Relaxed structures from a DFT study of MoO(C2H5)Cl2 adsorbed on Mo(110)

They can include metastable forms and reference structures, such as a clean host or a free molecule. Learned potentials proposed many of the starting structures, and made any amorphous part.

A slab (C2Cl2H5Mo65O), relaxed in rev-vdW-DF2 with the first 32 atoms held:
75
Lattice="10.9074 0 0 -3.6358 10.2836 0 0 0 25" pbc="T T F"
Mo 0 0 6
Mo 2.727 0 6
Mo 5.454 0 6
Mo 8.181 0 6
Mo -0.909 2.571 6
Mo 1.818 2.571 6
Mo 4.545 2.571 6
Mo 7.272 2.571 6
Mo -1.818 5.142 6
Mo 0.909 5.142 6
Mo 3.636 5.142 6
Mo 6.363 5.142 6
Mo -2.727 7.713 6
Mo 0 7.713 6
Mo 2.727 7.713 6
Mo 5.454 7.713 6
Mo 0.909 1.285 8.226
Mo 3.636 1.285 8.226
Mo 6.363 1.285 8.226
Mo 9.089 1.285 8.226
Mo 0 3.856 8.226
Mo 2.727 3.856 8.226
Mo 5.454 3.856 8.226
Mo 8.181 3.856 8.226
Mo -0.909 6.427 8.226
Mo 1.818 6.427 8.226
Mo 4.545 6.427 8.226
Mo 7.272 6.427 8.226
Mo -1.818 8.998 8.226
Mo 0.909 8.998 8.226
Mo 3.636 8.998 8.226
Mo 6.363 8.998 8.226
Mo 0.008 0.035 10.438
Mo 4.563 2.554 10.449
Mo 0.89 5.14 10.446
Mo 3.619 5.113 10.437
Mo 8.204 0.005 10.474
Mo -0.912 2.59 10.45
Mo 1.822 2.567 10.469
Mo 7.277 2.563 10.479
Mo 6.341 5.136 10.497
Mo 9.07 5.155 10.476
Mo 0.005 7.709 10.452
Mo 2.727 7.713 10.458
Mo 5.465 7.696 10.487
Mo 8.166 7.721 10.46
Mo -0.9 10.277 10.457
Mo 1.827 10.275 10.458
Mo 0.936 1.307 12.557
Mo 3.68 1.308 12.624
Mo 6.344 1.311 12.599
Mo 2.733 3.82 12.553
Mo 8.27 3.772 12.591
Mo 0.006 3.862 12.612
Mo -0.902 6.422 12.584
Mo 1.794 6.435 12.617
Mo 4.445 6.37 12.617
Mo -1.774 9.018 12.582
Mo 0.878 9.04 12.584
Mo 3.631 8.958 12.621
Mo 6.464 9.08 12.637
Mo 9.066 1.284 12.706
Mo 5.503 3.847 12.711
Mo 7.282 6.462 12.8
O 5.75 5.488 14.001
Mo 5.65 7.57 14.535
H 8.302 6.339 14.806
Cl 3.107 7.471 14.755
Cl 5.789 10.098 14.943
C 7.65 7.155 15.24
H -2.618 8.033 15.405
H 6.857 5.566 16.544
C 6.959 6.657 16.503
H 5.894 7.058 16.617
H 7.446 7.029 17.416

A slab (C2Cl2H5Mo65O), relaxed in rev-vdW-DF2 with the first 32 atoms held:
75
Lattice="10.9074 0 0 -3.6358 10.2836 0 0 0 25" pbc="T T F"
Mo 0 0 6
Mo 2.727 0 6
Mo 5.454 0 6
Mo 8.181 0 6
Mo -0.909 2.571 6
Mo 1.818 2.571 6
Mo 4.545 2.571 6
Mo 7.272 2.571 6
Mo -1.818 5.142 6
Mo 0.909 5.142 6
Mo 3.636 5.142 6
Mo 6.363 5.142 6
Mo -2.727 7.713 6
Mo 0 7.713 6
Mo 2.727 7.713 6
Mo 5.454 7.713 6
Mo 0.909 1.285 8.226
Mo 3.636 1.285 8.226
Mo 6.363 1.285 8.226
Mo 9.089 1.285 8.226
Mo 0 3.856 8.226
Mo 2.727 3.856 8.226
Mo 5.454 3.856 8.226
Mo 8.181 3.856 8.226
Mo -0.909 6.427 8.226
Mo 1.818 6.427 8.226
Mo 4.545 6.427 8.226
Mo 7.272 6.427 8.226
Mo -1.818 8.998 8.226
Mo 0.909 8.998 8.226
Mo 3.636 8.998 8.226
Mo 6.363 8.998 8.226
Mo 1.786 2.549 10.429
Mo 2.748 7.732 10.449
Mo 5.462 7.731 10.442
Mo 5.445 0.015 10.458
Mo 8.181 0.008 10.476
Mo 4.55 2.574 10.463
Mo 7.268 2.573 10.462
Mo 9.982 2.558 10.453
Mo -1.813 5.137 10.486
Mo 0.908 5.133 10.48
Mo 3.629 5.179 10.46
Mo 6.35 5.151 10.474
Mo -2.722 7.706 10.46
Mo 0.014 7.709 10.474
Mo -0.913 10.281 10.47
Mo 7.263 10.273 10.462
Mo 3.684 1.247 12.65
Mo 0.874 1.335 12.618
Mo 6.336 1.316 12.616
Mo 9.095 1.294 12.594
Mo 2.76 3.812 12.568
Mo 8.129 3.862 12.595
Mo 7.226 6.434 12.602
Mo -1.817 8.943 12.602
Mo 3.655 8.992 12.555
Mo 6.346 8.964 12.605
Mo 0.872 9.065 12.618
Mo 5.506 3.811 12.662
Mo 0.068 3.855 12.694
Mo -1.008 6.449 12.666
Mo 4.527 6.4 12.698
Mo 1.795 6.532 12.697
O 4.074 4.791 13.943
Mo 1.814 4.937 14.562
Cl 2.376 2.127 14.671
H 2.084 7.944 14.664
Cl -0.659 4.928 14.868
C 1.695 7.032 15.183
H 0.689 7.259 15.564
H 3.721 6.849 16.013
C 2.677 6.637 16.282
H 2.64 5.532 16.538
H 2.436 7.119 17.243

A slab (C2Cl2H5Mo65O), relaxed in rev-vdW-DF2 with the first 32 atoms held:
75
Lattice="10.9074 0 0 -3.6358 10.2836 0 0 0 25" pbc="T T F"
Mo 0 0 6
Mo 2.727 0 6
Mo 5.454 0 6
Mo 8.181 0 6
Mo -0.909 2.571 6
Mo 1.818 2.571 6
Mo 4.545 2.571 6
Mo 7.272 2.571 6
Mo -1.818 5.142 6
Mo 0.909 5.142 6
Mo 3.636 5.142 6
Mo 6.363 5.142 6
Mo -2.727 7.713 6
Mo 0 7.713 6
Mo 2.727 7.713 6
Mo 5.454 7.713 6
Mo 0.909 1.285 8.226
Mo 3.636 1.285 8.226
Mo 6.363 1.285 8.226
Mo 9.089 1.285 8.226
Mo 0 3.856 8.226
Mo 2.727 3.856 8.226
Mo 5.454 3.856 8.226
Mo 8.181 3.856 8.226
Mo -0.909 6.427 8.226
Mo 1.818 6.427 8.226
Mo 4.545 6.427 8.226
Mo 7.272 6.427 8.226
Mo -1.818 8.998 8.226
Mo 0.909 8.998 8.226
Mo 3.636 8.998 8.226
Mo 6.363 8.998 8.226
Mo 7.301 2.582 10.448
Mo 0.924 5.125 10.443
Mo -0.022 7.681 10.437
Mo 0.001 0.006 10.469
Mo 5.443 0.006 10.465
Mo 8.185 0.011 10.467
Mo -0.893 2.569 10.461
Mo 1.832 2.559 10.47
Mo 4.559 2.563 10.476
Mo -1.812 5.133 10.479
Mo 3.626 5.141 10.47
Mo 6.36 5.144 10.454
Mo 2.712 7.713 10.485
Mo 5.451 7.721 10.457
Mo 8.167 7.714 10.464
Mo -0.92 10.279 10.457
Mo -0.896 6.383 12.544
Mo 0.919 1.301 12.592
Mo 6.37 1.333 12.637
Mo 0.027 3.856 12.62
Mo 2.7 3.942 12.593
Mo 5.475 3.874 12.607
Mo 8.197 3.858 12.556
Mo 4.644 6.375 12.583
Mo 7.279 6.437 12.618
Mo 0.83 8.973 12.571
Mo 6.336 8.982 12.604
Mo 9.088 1.213 12.683
Mo 1.867 6.429 12.705
Mo 3.672 8.909 12.672
Mo -1.846 9.048 12.666
Mo 3.683 1.334 12.756
O 2.229 8.139 13.939
Mo 1.637 10.268 14.541
H 3.26 2.11 14.566
Cl 7.555 1.067 14.913
Cl -0.547 8.98 14.891
H 5.53 3.403 15.008
C 4.146 1.701 15.226
C 4.841 2.951 15.76
H 3.536 1.236 16.031
H 4.133 3.739 16.067
H 5.483 2.706 16.621

A slab (C2Cl2H5Mo65O), relaxed in rev-vdW-DF2 with the first 32 atoms held:
75
Lattice="10.9074 0 0 -3.6358 10.2836 0 0 0 25" pbc="T T F"
Mo 0 0 6
Mo 2.727 0 6
Mo 5.454 0 6
Mo 8.181 0 6
Mo -0.909 2.571 6
Mo 1.818 2.571 6
Mo 4.545 2.571 6
Mo 7.272 2.571 6
Mo -1.818 5.142 6
Mo 0.909 5.142 6
Mo 3.636 5.142 6
Mo 6.363 5.142 6
Mo -2.727 7.713 6
Mo 0 7.713 6
Mo 2.727 7.713 6
Mo 5.454 7.713 6
Mo 0.909 1.285 8.226
Mo 3.636 1.285 8.226
Mo 6.363 1.285 8.226
Mo 9.089 1.285 8.226
Mo 0 3.856 8.226
Mo 2.727 3.856 8.226
Mo 5.454 3.856 8.226
Mo 8.181 3.856 8.226
Mo -0.909 6.427 8.226
Mo 1.818 6.427 8.226
Mo 4.545 6.427 8.226
Mo 7.272 6.427 8.226
Mo -1.818 8.998 8.226
Mo 0.909 8.998 8.226
Mo 3.636 8.998 8.226
Mo 6.363 8.998 8.226
Mo 4.566 2.606 10.424
Mo 7.288 2.586 10.441
Mo 8.17 7.683 10.449
Mo 5.453 0.019 10.451
Mo 8.164 0.007 10.469
Mo -0.898 2.559 10.465
Mo 1.828 2.566 10.486
Mo -1.804 5.125 10.464
Mo 0.913 5.13 10.478
Mo 6.371 5.142 10.476
Mo 3.631 5.157 10.451
Mo -0.022 7.692 10.474
Mo 2.718 7.723 10.474
Mo 5.438 7.725 10.47
Mo -3.635 10.282 10.461
Mo -0.91 10.26 10.46
Mo 5.495 3.856 12.547
Mo 6.383 1.272 12.624
Mo 9.093 1.279 12.576
Mo 3.679 1.372 12.578
Mo -0.011 3.881 12.608
Mo 8.223 3.872 12.618
Mo 1.904 6.319 12.604
Mo 4.539 6.439 12.618
Mo 7.28 6.424 12.574
Mo -1.907 8.991 12.65
Mo 6.339 8.981 12.585
Mo 0.892 1.236 12.675
Mo 2.695 3.865 12.706
Mo -0.853 6.446 12.71
Mo 0.898 8.948 12.653
Mo 3.612 8.942 12.66
O -0.563 8.175 14.024
Mo -0.539 10.261 14.511
Cl 2.251 9.966 14.708
H 0.424 1.139 14.88
Cl 3.376 2.559 14.872
H -3.276 9.655 15.136
C 1.038 0.237 15.172
H 2.744 0.258 16.633
C 1.621 0.431 16.573
H 1.495 1.452 16.954
H -2.424 9.987 17.287

A slab (C2Cl2H5Mo65O), relaxed in rev-vdW-DF2 with the first 32 atoms held:
75
Lattice="10.9074 0 0 -3.6358 10.2836 0 0 0 25" pbc="T T F"
Mo 0 0 6
Mo 2.727 0 6
Mo 5.454 0 6
Mo 8.181 0 6
Mo -0.909 2.571 6
Mo 1.818 2.571 6
Mo 4.545 2.571 6
Mo 7.272 2.571 6
Mo -1.818 5.142 6
Mo 0.909 5.142 6
Mo 3.636 5.142 6
Mo 6.363 5.142 6
Mo -2.727 7.713 6
Mo 0 7.713 6
Mo 2.727 7.713 6
Mo 5.454 7.713 6
Mo 0.909 1.285 8.226
Mo 3.636 1.285 8.226
Mo 6.363 1.285 8.226
Mo 9.089 1.285 8.226
Mo 0 3.856 8.226
Mo 2.727 3.856 8.226
Mo 5.454 3.856 8.226
Mo 8.181 3.856 8.226
Mo -0.909 6.427 8.226
Mo 1.818 6.427 8.226
Mo 4.545 6.427 8.226
Mo 7.272 6.427 8.226
Mo -1.818 8.998 8.226
Mo 0.909 8.998 8.226
Mo 3.636 8.998 8.226
Mo 6.363 8.998 8.226
Mo -0.009 7.731 10.448
Mo 1.811 10.272 10.449
Mo 4.519 10.259 10.426
Mo 2.724 0.008 10.459
Mo 10.902 0.002 10.47
Mo -0.906 2.592 10.478
Mo 1.817 2.568 10.472
Mo 4.558 2.562 10.466
Mo 7.267 2.558 10.455
Mo 3.644 5.132 10.469
Mo 6.351 5.14 10.463
Mo -1.791 5.158 10.478
Mo 0.904 5.154 10.467
Mo -2.72 7.719 10.471
Mo 2.716 7.703 10.471
Mo 5.451 7.708 10.454
Mo 9.108 1.242 12.604
Mo 3.658 1.273 12.585
Mo 6.386 1.294 12.648
Mo 2.758 3.842 12.588
Mo 8.115 3.957 12.647
Mo 1.805 6.443 12.566
Mo 4.536 6.423 12.627
Mo 7.172 6.525 12.587
Mo -1.803 8.961 12.61
Mo 0.886 8.989 12.605
Mo 3.633 9.014 12.567
Mo 0.988 1.255 12.664
Mo 0.036 3.825 12.696
Mo 5.445 3.916 12.656
Mo -0.949 6.415 12.7
Mo 6.354 8.999 12.65
O -1.333 4.768 13.958
Mo 9.322 2.602 14.58
Cl 6.749 2.901 14.736
Cl 0.847 2.631 14.882
H 5.937 9.289 14.989
H -3.58 10.134 15.738
C 9.04 0.91 15.889
C 6.253 9.933 15.852
H 7.972 0.647 15.969
H 6.115 9.292 16.742
H 9.29 1.496 16.812
